Crystal record: La2Zn2AsP (C2/m)

La2Zn2AsP was built from LaAgAs (P63/mmc; itself a constructed crystal) by replacing Ag by Zn, then replacing 50% of the As by P in an ordered pattern.

How was it computed?
The geometry is from r2SCAN (500 eV cutoff) under symmetry constraints. Values from the hybrid HSE06 and PBEsol follow a separate relaxation.

Computing times, on virtual CPUs of a shared AMD EPYC server
Method | k-points | One run
r2SCAN | 8×8×8 | 2.7 min on 2 CPUs
PBEsol | 8×8×8 | 2.2 min on 2 CPUs
r2SCAN+SOC | 8×8×8 | 2.5 min on 8 CPUs
HSE06 | 8×8×8 | 2 min on 16 CPUs
One run is the wall time to compute the 12-atom cell from scratch, at fixed geometry with those k-points, plus any analysis of its bands, orbitals and charges, which differs between methods.

The formation energy's elemental references include orthorhombic P. HSE06 tends to make a metal's bands too wide and its moments too large, so a GGA is often nearer to measurement. The density of states is a broadened average over interpolated bands, and can be 20% or more from the value at the Fermi level itself.

What does the calculation predict?
Property | r2SCAN | HSE06 | PBEsol
Formation energy (eV/atom) | −0.990 | −0.977 | −0.897
Volume per atom (Å³) | 21.72 | 21.66 | 20.91
Bulk modulus (GPa) | n/a | n/a | 85
Density of states within 0.4 eV of E_F (states/eV per atom) | 0.37 | 0.28 | 0.38
Shear modulus (GPa) | n/a | n/a | 53
Debye temperature from elasticity (K) | n/a | n/a | 334

It has no band gap in r2SCAN. It has none in HSE06 either.

What is known of its stability?
At 0 K, PBEsol finds no imaginary vibration at the zone centre. Its r2SCAN energy of mixing from LaZnAs and LaZnP in the P63/mmc structure is +3 meV/atom.

Where are the atoms?
The crystal is monoclinic (C2/m). Its primitive cell in extended XYZ format, in Å:
12
Lattice="-4.136 0 0 0 7.164 0.0014 2.068 -3.5837 -8.7959" pbc="T T T"
P -2.068 5.954 -2.19
P -2.068 1.208 -6.604
As 0 2.393 -2.176
As 0 -2.395 -6.619
Zn -2.068 -1.129 -6.579
Zn 0 2.329 -6.577
Zn 0 4.834 -2.217
Zn -2.068 1.127 -2.216
La -2.068 3.55 -8.791
La -2.068 3.612 -0.003
La -2.068 3.581 -4.397
La 0 -0.001 -4.398